Relaxed point defects in ZrTi2O6 (Pbcn)

Each is one defect in a periodic cell, named by the atoms that it adds and removes. Nearby atoms may have rearranged, and its site needn't be the most stable one. Unless it was free, the lattice is the bulk crystal's, which may come from another functional.

Ti in place of one O atom (O95Ti33Zr16, charge +4), loosely relaxed in r2SCAN:
144
Lattice="0 -10.6646 0 0 -5.3323 10.0012 -14.2344 0 0" pbc="T T T"
O -13.056 -8.339 0.103
O -8.405 -5.73 0.082
O -13.034 -3.001 0.153
O -1.173 -10.24 0.34
O -5.972 -7.57 0.333
O -1.153 -4.898 0.34
O -5.938 -2.244 0.327
O -10.594 -4.557 0.661
O -10.759 -7.331 0.8
O -10.883 -1.898 0.757
Ti -2.407 -8.986 0.927
Ti -4.695 -6.306 0.933
Ti -2.402 -3.659 0.915
Ti -4.676 -1.02 0.91
Zr -6.776 -9.301 1.24
Zr -0.03 -6.542 1.234
Zr -7.013 -3.854 1.251
Zr -0.06 -1.258 1.26
Ti -12.147 -9.022 1.546
Ti -9.517 -8.526 1.567
Ti -9.563 -5.787 1.59
Ti -11.923 -3.544 1.624
Ti -9.468 -1.013 1.578
O -3.785 -9.992 1.734
O -3.402 -7.344 1.755
O -3.731 -4.687 1.75
O -3.392 -2.025 1.756
O -13.177 -10.286 2.243
O -8.304 -7.308 2.223
O -13.083 -4.853 2.175
O -8.164 -2.101 2.219
O -5.928 -11.02 2.328
O -5.929 -5.682 2.334
O -1.222 -3.045 2.344
O -8.508 -10.015 2.357
O -1.231 -8.388 2.36
O -12.982 -7.636 2.618
O -8.419 -4.707 2.59
O -13.018 -2.267 2.672
O -1.214 -11.127 2.848
O -1.152 -5.79 2.842
O -5.915 -8.436 2.875
O -5.889 -3.106 2.862
O -10.738 -8.705 3.072
O -10.825 -3.282 3.245
O -10.495 -11.304 3.257
O -10.549 -5.921 3.254
Ti -2.397 -12.401 3.426
Ti -2.38 -7.044 3.408
Ti -4.676 -4.403 3.43
Ti -4.667 -9.728 3.461
Zr -6.981 -12.173 3.833
Zr -0.078 -9.454 3.837
Zr -7.034 -6.76 3.825
Zr -0.003 -4.087 3.773
Ti -11.813 -12.326 4.113
Ti -11.842 -6.991 4.066
Ti -9.551 -9.779 4.231
O -3.724 -6.042 4.247
Ti -9.557 -4.271 4.185
O -3.741 -11.377 4.252
O -3.376 -8.702 4.265
O -3.373 -3.379 4.26
O -8.25 -8.52 4.641
O -13.09 -11.119 4.703
O -13.067 -5.79 4.67
O -8.221 -3.128 4.74
O -1.212 -12.997 4.847
O -5.899 -10.37 4.837
O -5.902 -5.027 4.83
O -1.22 -7.669 4.853
O -8.376 -11.108 5.069
O -12.99 -8.378 5.127
O -8.394 -5.748 5.071
O -12.985 -3.047 5.157
O -1.142 -4.911 5.342
O -5.888 -12.959 5.399
O -1.188 -10.261 5.371
O -5.932 -7.604 5.358
O -10.801 -12.685 5.742
O -10.807 -7.37 5.668
O -10.534 -10.016 5.782
O -10.509 -4.661 5.796
Ti -4.656 -11.66 5.948
Ti -2.409 -8.984 5.949
Ti -4.683 -6.338 5.925
Ti -2.372 -3.662 5.916
Zr -7.074 -9.256 6.234
Zr -0.007 -11.92 6.265
Zr -0.006 -6.587 6.252
Zr -7.033 -3.932 6.273
Ti -9.515 -6.364 6.516
Ti -9.501 -11.704 6.613
Ti -11.878 -8.954 6.612
Ti -11.864 -3.644 6.617
O -3.711 -4.688 6.737
O -3.372 -12.69 6.765
O -3.728 -10.023 6.759
O -3.39 -7.363 6.763
O -13.091 -10.201 7.183
O -8.274 -7.571 7.151
O -13.101 -4.879 7.183
O -1.206 -13.701 7.347
O -8.284 -12.917 7.289
O -5.869 -5.716 7.321
O -5.889 -11.052 7.351
O -1.22 -8.381 7.354
O -12.959 -12.918 7.633
O -8.347 -10.29 7.582
O -13.003 -7.609 7.646
O -8.29 -4.991 7.596
O -5.96 -8.468 7.836
O -1.161 -5.797 7.837
O -5.957 -13.801 7.885
O -1.15 -11.126 7.859
O -10.517 -11.325 8.23
O -10.827 -8.625 8.23
O -10.559 -5.99 8.184
O -10.859 -14.01 8.309
Ti -4.667 -15.048 8.382
Ti -2.397 -12.356 8.433
Ti -4.709 -9.697 8.424
Ti -2.399 -7.045 8.42
Zr -0.059 -14.789 8.74
Zr -7.064 -12.062 8.746
Zr -7.111 -6.794 8.73
Zr -0.007 -9.43 8.76
Ti -9.518 -15.152 8.902
Ti -9.475 -9.64 8.986
Ti -11.821 -12.329 9.06
Ti -11.849 -6.991 9.108
O -3.391 -14.028 9.255
O -3.733 -11.354 9.266
O -3.397 -8.688 9.261
O -3.711 -6.019 9.262
O -13.063 -11.112 9.686
O -8.23 -8.488 9.68
O -13.053 -5.726 9.732
O -5.904 -15.722 9.784
O -5.9 -10.325 9.837
O -1.251 -12.974 9.868
O -1.246 -7.649 9.851
O -8.402 -13.962 9.956
O -8.534 -5.876 9.999

Ti in place of one O atom (O95Ti33Zr16, charge +6), loosely relaxed in r2SCAN:
144
Lattice="0 -10.6646 0 0 -5.3323 10.0012 -14.2344 0 0" pbc="T T T"
O -13.064 -8.318 0.136
O -8.435 -5.743 0.081
O -13.025 -2.981 0.132
O -1.165 -10.231 0.347
O -5.985 -7.59 0.336
O -1.167 -4.879 0.326
O -5.934 -2.268 0.333
O -10.635 -4.539 0.627
O -10.876 -1.863 0.74
O -10.77 -7.421 0.796
Ti -2.412 -8.988 0.929
Ti -4.699 -6.321 0.934
Ti -2.412 -3.636 0.926
Ti -4.671 -1.037 0.916
Zr -6.742 -9.333 1.221
Zr -0.1 -6.475 1.202
Zr -0.034 -1.223 1.24
Zr -6.986 -3.887 1.255
Ti -9.418 -8.441 1.624
Ti -9.609 -5.717 1.577
Ti -11.952 -3.523 1.626
Ti -9.431 -1.131 1.623
O -3.813 -9.992 1.722
Ti -12.233 -8.767 1.705
O -3.737 -4.693 1.74
O -3.411 -7.35 1.762
O -3.39 -2.027 1.769
O -13.156 -10.181 2.227
O -13.114 -4.813 2.183
O -8.115 -2.14 2.215
O -5.938 -11.036 2.325
O -8.562 -10.017 2.287
O -8.321 -7.253 2.251
O -5.939 -5.694 2.331
O -1.218 -3.033 2.345
O -1.249 -8.386 2.367
O -8.46 -4.668 2.555
O -13.073 -7.507 2.674
O -12.999 -2.217 2.654
O -1.194 -11.12 2.848
O -1.185 -5.765 2.848
O -5.93 -8.457 2.874
O -5.872 -3.125 2.87
O -10.745 -8.735 3.022
O -10.47 -11.327 3.223
O -10.58 -5.926 3.226
O -10.809 -3.275 3.225
Ti -2.376 -12.399 3.431
Ti -2.38 -7.05 3.412
Ti -4.642 -4.416 3.428
Ti -4.657 -9.733 3.464
Zr -0.033 -4.076 3.789
Zr -6.921 -12.195 3.859
Zr -0.124 -9.467 3.861
Zr -6.976 -6.78 3.858
Ti -11.825 -12.324 4.122
Ti -11.849 -6.934 4.144
O -3.734 -11.377 4.248
Ti -9.538 -9.832 4.243
Ti -9.551 -4.256 4.19
O -3.378 -8.708 4.278
O -3.728 -6.052 4.254
O -3.358 -3.383 4.261
O -8.246 -8.556 4.626
O -13.098 -11.123 4.7
O -13.072 -5.759 4.715
O -8.193 -3.139 4.741
O -1.201 -13.006 4.848
O -5.896 -10.392 4.833
O -5.895 -5.055 4.824
O -1.215 -7.684 4.856
O -8.415 -5.787 5.006
O -8.374 -11.138 5.056
O -12.969 -8.389 5.095
O -12.97 -3.047 5.148
O -5.844 -12.972 5.408
O -1.21 -10.279 5.392
O -5.909 -7.633 5.375
O -1.159 -4.919 5.352
O -10.788 -12.708 5.74
O -10.8 -7.396 5.664
O -10.543 -10.041 5.761
O -10.503 -4.682 5.79
Ti -4.667 -6.345 5.944
Ti -2.375 -3.66 5.93
Ti -4.623 -11.641 5.957
Ti -2.414 -8.977 5.963
Zr -7.059 -9.275 6.24
Zr -6.957 -3.919 6.246
Zr -0.014 -11.926 6.278
Zr -0.043 -6.577 6.278
Ti -9.489 -6.4 6.47
Ti -9.504 -11.728 6.626
Ti -11.892 -8.972 6.593
Ti -11.864 -3.666 6.614
O -3.724 -4.685 6.74
O -3.361 -12.691 6.764
O -3.73 -10.022 6.773
O -3.381 -7.366 6.779
O -8.256 -7.583 7.144
O -13.098 -10.21 7.176
O -13.107 -4.88 7.184
O -1.196 -13.693 7.349
O -8.304 -12.95 7.321
O -5.893 -11.049 7.34
O -5.868 -5.73 7.322
O -1.212 -8.363 7.357
O -8.258 -5.001 7.508
O -12.947 -12.933 7.637
O -8.349 -10.305 7.576
O -12.995 -7.613 7.622
O -5.953 -13.802 7.896
O -1.149 -11.122 7.87
O -5.966 -8.472 7.853
O -1.171 -5.78 7.853
O -10.525 -11.336 8.226
O -10.821 -8.626 8.202
O -10.517 -5.982 8.159
O -10.861 -14.052 8.347
Ti -4.662 -15.057 8.389
Ti -2.399 -12.353 8.434
Ti -4.704 -9.702 8.439
Ti -2.397 -7.039 8.442
Zr -7.059 -12.058 8.743
Zr -7.098 -6.837 8.743
Ti -9.413 -15.143 8.759
Zr -0.046 -14.781 8.753
Zr -0.002 -9.419 8.752
Ti -9.477 -9.639 8.969
Ti -11.836 -12.335 9.054
Ti -11.839 -6.993 9.067
O -3.396 -14.027 9.257
O -3.741 -11.355 9.268
O -3.401 -8.679 9.27
O -3.713 -6.014 9.276
O -13.065 -11.102 9.686
O -8.241 -8.482 9.696
O -13.04 -5.728 9.701
O -5.934 -15.766 9.764
O -5.913 -10.349 9.828
O -1.265 -12.973 9.87
O -1.244 -7.635 9.863
O -8.433 -13.972 9.983
O -8.646 -5.82 9.989

Ti in place of one O atom (O95Ti33Zr16, charge +3, atomic moments summing to 0.9 μB), loosely relaxed in r2SCAN:
144
Lattice="0 -10.6646 0 0 -5.3323 10.0012 -14.2344 0 0" pbc="T T T"
O -13.095 -8.336 0.099
O -8.397 -5.746 0.076
O -13.027 -3.01 0.152
O -1.172 -10.23 0.331
O -5.965 -7.558 0.326
O -1.156 -4.886 0.337
O -5.944 -2.234 0.334
O -10.561 -4.57 0.689
O -10.828 -7.323 0.772
O -10.888 -1.903 0.762
Ti -2.403 -8.982 0.918
Ti -4.694 -6.297 0.928
Ti -2.404 -3.643 0.911
Ti -4.691 -1.009 0.912
Zr -0.038 -6.533 1.23
Zr -6.799 -9.257 1.27
Zr -7.04 -3.863 1.267
Zr -0.038 -1.251 1.263
Ti -12.137 -8.986 1.534
Ti -9.55 -8.573 1.544
Ti -9.545 -5.962 1.601
Ti -11.882 -3.583 1.606
Ti -9.475 -1.001 1.572
O -3.772 -9.989 1.739
O -3.722 -4.678 1.747
O -3.401 -7.335 1.753
O -3.393 -2.014 1.754
O -13.16 -10.277 2.232
O -8.228 -7.352 2.208
O -13.083 -4.863 2.175
O -8.166 -2.103 2.218
O -5.922 -11.004 2.334
O -5.908 -5.681 2.338
O -1.223 -3.042 2.344
O -8.484 -10.036 2.389
O -1.234 -8.388 2.36
O -12.991 -7.63 2.625
O -8.405 -4.742 2.602
O -13.016 -2.281 2.668
O -1.204 -11.127 2.844
O -1.155 -5.786 2.84
O -5.881 -8.423 2.884
O -5.894 -3.102 2.861
O -10.737 -8.702 3.095
O -10.825 -3.293 3.245
O -10.493 -11.311 3.263
O -10.54 -5.94 3.275
Ti -2.394 -12.396 3.422
Ti -2.381 -7.042 3.407
Ti -4.68 -4.393 3.423
Ti -4.655 -9.728 3.461
Zr -6.987 -12.16 3.826
Zr -0.064 -9.456 3.823
Zr -7.046 -6.756 3.805
Zr -14.228 -4.086 3.763
Ti -11.818 -12.335 4.099
Ti -11.838 -6.997 4.074
Ti -9.531 -4.288 4.145
Ti -9.548 -9.776 4.226
O -3.721 -6.035 4.248
O -3.733 -11.371 4.256
O -3.37 -8.695 4.269
O -3.373 -3.372 4.255
O -13.092 -11.124 4.7
O -8.253 -8.516 4.651
O -13.065 -5.791 4.671
O -8.22 -3.124 4.734
O -1.215 -12.987 4.849
O -5.895 -10.356 4.843
O -5.894 -5.013 4.834
O -1.217 -7.662 4.852
O -8.373 -11.102 5.079
O -12.986 -8.38 5.13
O -8.377 -5.742 5.087
O -12.986 -3.051 5.154
O -1.141 -4.903 5.336
O -5.896 -12.945 5.396
O -1.181 -10.252 5.365
O -5.941 -7.591 5.36
O -10.809 -12.679 5.744
O -10.813 -7.368 5.685
O -10.532 -10.014 5.783
O -10.496 -4.656 5.791
Ti -4.662 -11.651 5.946
Ti -2.404 -8.983 5.949
Ti -4.692 -6.332 5.923
Ti -2.377 -3.662 5.91
Zr -7.082 -9.251 6.244
Zr -0.005 -6.584 6.248
Zr -0.003 -11.921 6.265
Zr -7.04 -3.931 6.267
Ti -9.511 -6.358 6.516
Ti -9.509 -11.697 6.619
Ti -11.869 -8.957 6.618
Ti -11.853 -3.647 6.609
O -3.713 -4.681 6.741
O -3.38 -12.685 6.759
O -3.726 -10.017 6.76
O -3.39 -7.355 6.76
O -13.091 -10.202 7.18
O -8.273 -7.568 7.156
O -13.099 -4.885 7.174
O -1.217 -13.704 7.347
O -8.286 -12.917 7.282
O -5.868 -5.718 7.333
O -5.89 -11.046 7.355
O -1.223 -8.378 7.356
O -12.974 -12.933 7.628
O -8.354 -10.291 7.588
O -13.006 -7.614 7.646
O -8.293 -4.991 7.605
O -5.961 -8.465 7.837
O -1.164 -5.795 7.828
O -5.965 -13.798 7.878
O -1.153 -11.125 7.853
O -10.525 -11.33 8.229
O -10.831 -8.639 8.242
O -10.561 -5.997 8.18
O -10.872 -14.018 8.313
Ti -4.683 -15.044 8.387
Ti -2.403 -12.353 8.425
Ti -4.713 -9.692 8.429
Ti -2.403 -7.037 8.419
Zr -0.056 -14.789 8.725
Zr -7.07 -12.055 8.744
Zr -7.11 -6.798 8.736
Zr -0.004 -9.428 8.759
Ti -9.529 -15.161 8.919
Ti -9.491 -9.663 9.029
Ti -11.83 -12.336 9.066
Ti -11.848 -7.001 9.111
O -3.4 -14.024 9.251
O -3.732 -11.345 9.26
O -3.396 -8.677 9.257
O -3.719 -6.015 9.261
O -13.075 -11.106 9.68
O -8.23 -8.499 9.684
O -13.059 -5.737 9.716
O -5.912 -15.697 9.807
O -5.895 -10.31 9.846
O -8.406 -13.965 9.941
O -1.272 -12.956 9.87
O -1.242 -7.635 9.851
O -8.535 -5.897 9.99

Ti in place of one O atom (O95Ti33Zr16, charge +1, atomic moments summing to 0.9 μB), loosely relaxed in r2SCAN:
144
Lattice="0 -10.6646 0 0 -5.3323 10.0012 -14.2344 0 0" pbc="T T T"
O -13.115 -8.318 0.106
O -8.381 -5.755 0.092
O -13.033 -3.017 0.152
O -1.169 -10.211 0.32
O -5.948 -7.539 0.316
O -1.157 -4.869 0.326
O -5.947 -2.228 0.337
O -10.553 -4.609 0.709
O -10.897 -1.934 0.75
O -10.832 -7.357 0.756
Ti -2.404 -8.97 0.902
Ti -4.693 -6.283 0.92
Ti -2.401 -3.627 0.901
Ti -4.704 -0.996 0.91
Zr -0.041 -6.53 1.224
Zr -6.833 -9.221 1.289
Zr -7.067 -3.879 1.281
Zr -0.014 -1.235 1.265
Ti -9.485 -1.025 1.546
Ti -12.09 -8.917 1.573
Ti -9.576 -8.721 1.573
Ti -9.536 -6.092 1.603
Ti -11.861 -3.606 1.592
O -3.755 -9.979 1.735
O -3.4 -7.321 1.749
O -3.714 -4.661 1.743
O -3.393 -2 1.749
O -13.152 -10.265 2.216
O -8.212 -7.423 2.215
O -13.088 -4.866 2.17
O -8.162 -2.148 2.211
O -5.894 -11.005 2.348
O -5.895 -5.682 2.342
O -1.227 -3.042 2.346
O -8.409 -10.135 2.436
O -1.247 -8.388 2.357
O -13.04 -7.59 2.65
O -8.373 -4.814 2.635
O -13.014 -2.29 2.665
O -1.196 -11.123 2.837
O -1.164 -5.781 2.834
O -5.86 -8.401 2.895
O -5.899 -3.099 2.86
O -10.504 -11.323 3.24
O -10.803 -8.678 3.156
O -10.824 -3.306 3.239
O -10.535 -5.956 3.288
Ti -2.392 -12.389 3.416
Ti -4.655 -9.721 3.447
Ti -2.386 -7.039 3.406
Ti -4.688 -4.383 3.417
Zr -7.03 -12.134 3.81
Zr -0.043 -9.45 3.799
Zr -7.067 -6.753 3.802
Zr -14.217 -4.087 3.756
Ti -11.815 -12.332 4.085
Ti -11.829 -7.019 4.085
Ti -9.524 -4.309 4.119
Ti -9.506 -9.762 4.163
O -3.72 -6.027 4.245
O -3.721 -11.364 4.255
O -3.363 -8.69 4.265
O -3.375 -3.364 4.25
O -13.091 -11.124 4.691
O -8.223 -8.489 4.657
O -13.067 -5.788 4.674
O -8.235 -3.121 4.722
O -5.878 -10.331 4.848
O -5.887 -4.992 4.843
O -1.219 -12.973 4.851
O -1.217 -7.646 4.853
O -8.336 -11.093 5.129
O -12.988 -8.387 5.134
O -8.363 -5.728 5.117
O -12.989 -3.048 5.15
O -1.141 -4.893 5.329
O -5.919 -12.924 5.38
O -1.172 -10.239 5.354
O -5.942 -7.57 5.369
O -10.821 -12.672 5.745
O -10.829 -7.348 5.728
O -10.523 -10.01 5.801
O -10.493 -4.651 5.785
Ti -4.683 -11.646 5.933
Ti -2.4 -8.982 5.94
Ti -4.694 -6.322 5.919
Ti -2.381 -3.658 5.906
Zr -7.104 -9.252 6.238
Zr -14.224 -6.581 6.243
Zr -14.226 -11.915 6.259
Zr -7.08 -3.929 6.266
Ti -9.512 -6.344 6.542
Ti -9.519 -11.665 6.606
Ti -11.836 -8.976 6.606
Ti -11.838 -3.64 6.602
O -3.389 -12.677 6.746
O -3.711 -4.67 6.744
O -3.726 -10.01 6.754
O -3.389 -7.346 6.755
O -13.091 -10.206 7.177
O -8.281 -7.575 7.166
O -13.094 -4.881 7.166
O -1.226 -13.706 7.348
O -8.297 -12.915 7.269
O -5.862 -5.718 7.341
O -5.885 -11.053 7.363
O -1.23 -8.379 7.359
O -12.991 -12.938 7.627
O -8.344 -10.296 7.62
O -13.016 -7.619 7.647
O -8.291 -4.999 7.619
O -1.157 -11.124 7.84
O -5.964 -8.469 7.833
O -1.159 -5.791 7.819
O -5.975 -13.8 7.866
O -10.523 -11.339 8.24
O -10.569 -5.997 8.188
O -10.891 -14.024 8.309
O -10.84 -8.655 8.258
Ti -4.7 -15.043 8.392
Ti -2.41 -12.352 8.409
Ti -4.715 -9.69 8.424
Ti -2.399 -7.024 8.413
Zr -0.028 -14.771 8.721
Zr -7.093 -12.068 8.741
Zr -14.228 -9.422 8.747
Zr -7.114 -6.797 8.733
Ti -9.541 -15.145 8.969
Ti -11.837 -12.349 9.083
Ti -9.504 -9.683 9.056
Ti -11.855 -7.012 9.095
O -3.408 -14.014 9.238
O -3.398 -8.669 9.247
O -3.724 -11.335 9.251
O -3.721 -6.008 9.255
O -13.079 -11.1 9.677
O -8.233 -8.514 9.689
O -13.071 -5.746 9.695
O -5.916 -15.683 9.819
O -8.369 -13.961 9.914
O -1.289 -12.934 9.868
O -5.886 -10.293 9.852
O -1.244 -7.613 9.853
O -8.527 -5.932 9.978

Ti in place of one O atom (O95Ti33Zr16, charge +5, atomic moments summing to 0.7 μB), loosely relaxed in r2SCAN:
144
Lattice="0 -10.6646 0 0 -5.3323 10.0012 -14.2344 0 0" pbc="T T T"
O -13.053 -8.336 0.114
O -8.416 -5.729 0.083
O -13.027 -2.993 0.143
O -1.169 -10.239 0.343
O -5.986 -7.581 0.336
O -1.157 -4.895 0.338
O -5.938 -2.258 0.333
O -10.61 -4.536 0.642
O -10.878 -1.872 0.749
O -10.761 -7.335 0.802
Ti -2.407 -8.991 0.929
Ti -4.698 -6.318 0.933
Ti -2.404 -3.654 0.922
Ti -4.674 -1.03 0.915
Zr -6.766 -9.319 1.231
Zr -0.052 -6.52 1.226
Zr -7.001 -3.877 1.252
Zr -0.048 -1.245 1.25
Ti -12.172 -8.928 1.612
Ti -9.484 -8.48 1.59
Ti -9.593 -5.749 1.581
Ti -11.936 -3.531 1.628
Ti -9.446 -1.078 1.615
O -3.8 -9.995 1.728
O -3.735 -4.694 1.746
O -3.409 -7.35 1.759
O -3.393 -2.03 1.762
O -13.171 -10.248 2.237
O -8.331 -7.284 2.24
O -13.096 -4.833 2.18
O -8.147 -2.124 2.22
O -5.939 -11.029 2.327
O -8.544 -10.015 2.321
O -5.935 -5.69 2.331
O -1.22 -3.042 2.345
O -1.238 -8.388 2.364
O -13.005 -7.585 2.635
O -8.437 -4.689 2.574
O -13.009 -2.243 2.665
O -1.207 -11.125 2.847
O -1.165 -5.782 2.846
O -5.93 -8.447 2.873
O -5.885 -3.116 2.866
O -10.735 -8.687 3.079
O -10.488 -11.304 3.24
O -10.567 -5.905 3.244
O -10.812 -3.268 3.234
Ti -2.387 -12.401 3.428
Ti -2.382 -7.047 3.409
Ti -4.66 -4.409 3.428
Ti -4.665 -9.729 3.46
Zr -0.096 -9.46 3.847
Zr -7.011 -6.768 3.839
Zr -0.016 -4.084 3.783
Zr -6.95 -12.181 3.853
Ti -11.819 -12.323 4.119
Ti -11.844 -6.966 4.092
O -3.739 -11.377 4.248
Ti -9.551 -9.789 4.237
Ti -9.553 -4.26 4.186
O -3.38 -8.705 4.269
O -3.727 -6.046 4.251
O -3.368 -3.382 4.262
O -8.244 -8.534 4.636
O -13.094 -11.121 4.704
O -13.074 -5.78 4.686
O -8.203 -3.131 4.741
O -1.207 -13.003 4.848
O -5.897 -10.381 4.835
O -5.901 -5.042 4.825
O -1.221 -7.677 4.853
O -8.407 -5.767 5.037
O -8.376 -11.118 5.06
O -12.985 -8.383 5.115
O -12.975 -3.048 5.152
O -1.152 -4.917 5.347
O -5.863 -12.964 5.404
O -1.198 -10.27 5.379
O -5.923 -7.616 5.363
O -10.792 -12.695 5.74
O -10.809 -7.383 5.665
O -10.539 -10.026 5.774
O -10.503 -4.669 5.794
Ti -4.678 -6.342 5.934
Ti -2.375 -3.663 5.924
Ti -4.633 -11.648 5.954
Ti -2.409 -8.981 5.953
Zr -7.066 -9.264 6.236
Zr -0.01 -11.924 6.273
Zr -0.021 -6.584 6.26
Zr -6.987 -3.919 6.255
Ti -9.507 -6.387 6.484
Ti -9.499 -11.712 6.615
Ti -11.89 -8.965 6.602
Ti -11.862 -3.653 6.615
O -3.721 -4.686 6.74
O -3.365 -12.691 6.766
O -3.728 -10.023 6.765
O -3.388 -7.365 6.77
O -8.263 -7.57 7.15
O -13.097 -10.208 7.182
O -13.101 -4.881 7.181
O -1.2 -13.699 7.349
O -8.288 -12.926 7.301
O -5.889 -11.048 7.344
O -5.875 -5.721 7.32
O -1.218 -8.376 7.355
O -8.279 -4.984 7.544
O -12.95 -12.926 7.634
O -8.345 -10.293 7.578
O -13.002 -7.613 7.636
O -5.962 -8.467 7.846
O -1.165 -5.793 7.844
O -5.954 -13.8 7.892
O -1.15 -11.126 7.866
O -10.518 -11.327 8.225
O -10.824 -8.624 8.214
O -10.535 -5.987 8.174
O -10.852 -14.029 8.329
Ti -4.665 -15.054 8.389
Ti -2.396 -12.358 8.438
Ti -4.705 -9.699 8.432
Ti -2.397 -7.045 8.43
Zr -0.049 -14.788 8.744
Zr -7.061 -12.054 8.743
Zr -7.104 -6.817 8.743
Ti -9.454 -15.154 8.814
Zr -0.007 -9.429 8.759
Ti -9.475 -9.636 8.976
Ti -11.824 -12.328 9.058
Ti -11.846 -6.997 9.085
O -3.394 -14.03 9.257
O -3.738 -11.358 9.267
O -3.398 -8.687 9.266
O -3.716 -6.021 9.268
O -13.063 -11.109 9.687
O -8.234 -8.483 9.689
O -13.047 -5.734 9.714
O -5.924 -15.745 9.775
O -5.905 -10.338 9.832
O -1.256 -12.976 9.873
O -1.245 -7.647 9.856
O -8.427 -13.971 9.969
O -8.594 -5.844 9.998

Ti in place of one O atom (O95Ti33Zr16, charge +7, atomic moments summing to 0.9 μB), loosely relaxed in r2SCAN:
144
Lattice="0 -10.6646 0 0 -5.3323 10.0012 -14.2344 0 0" pbc="T T T"
O -13.057 -8.318 0.132
O -8.425 -5.745 0.071
O -13.01 -2.982 0.127
O -1.169 -10.229 0.35
O -5.98 -7.577 0.335
O -1.171 -4.878 0.332
O -5.936 -2.271 0.33
O -10.631 -4.554 0.627
O -10.745 -7.454 0.772
O -10.882 -1.876 0.756
Ti -2.411 -8.984 0.929
Ti -4.69 -6.308 0.935
Ti -2.412 -3.63 0.926
Ti -4.679 -1.036 0.927
Zr -0.109 -6.478 1.211
Zr -6.702 -9.299 1.253
Zr -6.991 -3.882 1.252
Zr -0.042 -1.22 1.252
Ti -9.421 -8.475 1.625
Ti -9.6 -5.737 1.569
Ti -11.948 -3.543 1.631
O -3.832 -9.978 1.712
Ti -12.229 -8.773 1.699
O -3.736 -4.684 1.74
Ti -9.507 -1.178 1.731
O -3.405 -7.341 1.76
O -3.392 -2.019 1.771
O -13.153 -10.183 2.23
O -8.55 -10.079 2.242
O -8.296 -7.294 2.22
O -13.119 -4.821 2.184
O -8.124 -2.146 2.218
O -5.934 -11.029 2.335
O -5.938 -5.683 2.324
O -1.215 -3.021 2.339
O -1.242 -8.375 2.362
O -8.456 -4.687 2.551
O -13.062 -7.512 2.672
O -13.001 -2.228 2.653
O -1.197 -11.111 2.852
O -5.896 -8.435 2.897
O -1.189 -5.758 2.852
O -5.876 -3.119 2.864
O -10.727 -8.76 3.013
O -10.578 -5.943 3.212
O -10.795 -3.275 3.216
O -10.489 -11.329 3.267
Ti -2.373 -12.398 3.435
Ti -2.381 -7.048 3.414
Ti -4.643 -4.407 3.427
Ti -4.635 -9.737 3.475
Zr -6.963 -6.777 3.849
Zr -0.049 -4.082 3.782
Zr -6.917 -12.193 3.858
Zr -0.123 -9.46 3.863
Ti -11.86 -12.345 4.14
Ti -11.851 -6.93 4.152
O -3.727 -6.044 4.25
Ti -9.543 -4.267 4.188
O -3.724 -11.37 4.253
Ti -9.533 -9.835 4.265
O -3.367 -8.7 4.281
O -3.359 -3.378 4.262
O -8.232 -8.57 4.607
O -13.103 -11.123 4.707
O -13.07 -5.755 4.718
O -8.191 -3.152 4.748
O -1.202 -13.005 4.849
O -5.891 -10.391 4.829
O -5.897 -5.054 4.82
O -1.208 -7.68 4.854
O -8.43 -5.816 4.979
O -8.376 -11.152 5.062
O -12.961 -8.39 5.096
O -12.983 -3.055 5.139
O -5.842 -12.966 5.408
O -1.208 -10.271 5.396
O -5.908 -7.626 5.381
O -1.162 -4.919 5.356
O -10.797 -12.71 5.744
O -10.799 -7.389 5.674
O -10.532 -10.035 5.777
O -10.496 -4.686 5.801
Ti -4.654 -6.344 5.936
Ti -2.379 -3.659 5.933
Ti -4.615 -11.637 5.957
Ti -2.405 -8.968 5.97
Zr -7.051 -9.284 6.234
Zr -6.938 -3.917 6.249
Zr -0.032 -11.915 6.286
Zr -0.05 -6.569 6.28
Ti -9.46 -6.41 6.457
Ti -9.513 -11.736 6.635
Ti -11.891 -8.968 6.598
Ti -11.882 -3.671 6.588
O -3.73 -4.675 6.749
O -3.359 -12.687 6.766
O -3.725 -10.017 6.773
O -3.375 -7.357 6.785
O -8.24 -7.601 7.129
O -13.1 -10.2 7.184
O -13.103 -4.885 7.194
O -1.199 -13.686 7.349
O -5.89 -11.038 7.332
O -5.854 -5.728 7.318
O -8.336 -12.981 7.362
O -1.207 -8.346 7.359
O -8.238 -5.021 7.481
O -12.961 -12.928 7.629
O -8.343 -10.314 7.577
O -12.987 -7.6 7.624
O -5.95 -8.465 7.845
O -5.949 -13.791 7.898
O -1.157 -11.111 7.876
O -1.174 -5.767 7.856
O -10.532 -11.326 8.226
O -10.811 -8.611 8.208
O -10.464 -5.967 8.209
O -10.886 -14.025 8.304
Ti -4.669 -15.057 8.401
Ti -2.401 -12.354 8.436
Ti -4.684 -9.704 8.442
Ti -2.397 -7.022 8.45
Ti -9.42 -15.038 8.666
Zr -7.045 -12.044 8.732
Zr -7.043 -6.868 8.702
Zr -0.051 -14.774 8.753
Zr -0.013 -9.416 8.757
Ti -11.859 -12.321 9.045
Ti -9.482 -9.637 8.965
Ti -11.864 -6.996 9.073
O -3.401 -14.023 9.259
O -3.741 -11.346 9.265
O -3.397 -8.668 9.269
O -3.733 -6.008 9.283
O -13.073 -11.099 9.691
O -8.256 -8.45 9.692
O -13.039 -5.729 9.708
O -5.991 -15.777 9.767
O -5.91 -10.338 9.822
O -1.261 -12.977 9.866
O -1.237 -7.631 9.861
O -8.812 -5.825 9.945
O -8.41 -14.064 9.978
